Relaxed surfaces of BaCu2O4 (P4/mnc)

Miller indices refer to the conventional cell with roughly a = 6.3 Å, c = 5.3 Å. A slab's termination, or an adsorbate's site, needn't be the most stable one. Unless it was free, the lattice is the bulk crystal's, which may come from another functional.

A (100) slab (4 Ba, 8 Cu and 16 O atoms), relaxed in r2SCAN+rVV10:
28
Lattice="5.3038 0 0 0 6.3895 0 0 0 27.13" pbc="T T F"
O 1.312 4.234 8.079
O 3.991 4.234 8.079
Cu 2.652 3.22 8.705
Cu 0 3.222 8.782
Ba 0 6.34 8.919
O 1.344 2.223 9.485
O 3.959 2.223 9.485
O 1.323 5.505 11.191
O 3.981 5.505 11.191
Ba 2.652 3.15 11.857
Cu 0 6.367 12.078
Cu 2.652 6.36 12.08
O 1.327 0.863 12.936
O 3.977 0.863 12.936
O 1.325 4.057 14.194
O 3.979 4.057 14.194
Cu 0 3.166 15.05
Cu 2.652 3.173 15.052
Ba 0 6.345 15.273
O 1.329 2.31 15.939
O 3.974 2.31 15.939
O 1.308 5.418 17.645
O 3.996 5.418 17.645
Ba 2.652 3.145 18.211
Cu 2.652 0.027 18.348
Cu 0 0.025 18.425
O 1.34 1.039 19.051
O 3.964 1.039 19.051
